Y8Se3 (R-3m)

This crystal was modelled from Bi8Se3 (R-3m; itself a constructed crystal) by replacing Bi by Y.

We optimised the atoms and lattice with plane-wave r2SCAN+rVV10 in VASP, keeping the symmetry. For comparison we relaxed it with rev-vdW-DF2 (VASP).

Computing times, on virtual CPUs of a shared Intel Xeon server
Method | k-points | One run
r2SCAN+rVV10 (VASP) | 7×7×7 | 7 min on 16 CPUs
rev-vdW-DF2 (VASP) | 7×7×7 | 5.7 min on 8 CPUs
One run is the wall time to compute the 11-atom cell from scratch, at fixed geometry with those k-points, plus any analysis of its bands, orbitals and charges, which differs between methods.

An atom moved by 1.1 Å as the cell relaxed, so its bonds may not be those that it was built with. The cell's proportions changed by 38% as it relaxed. The density of states is a broadened average over interpolated bands, and can be 20% or more from the value at the Fermi level itself.

The crystal is trigonal, R-3m (No. 166, hexagonal axes), with a = 3.831 Å, c = 75.170 Å. Its sites are Se 3a (0, 0, 0), 6c (0, 0, 0.2860); Y 6c (0, 0, 0.0718), 6c (0, 0, 0.1854), 6c (0, 0, 0.3574), 6c (0, 0, 0.4430).

Method | Formation energy (eV/atom) | Volume per atom (Å³) | Density of states within 0.4 eV of E_F (states/eV per atom)
r2SCAN+rVV10 | −1.063 | 28.96 | 1.01
rev-vdW-DF2 | −0.942 | 28.15 | 1.06

It has no band gap in r2SCAN+rVV10, and the states at the Fermi level are mainly Y d.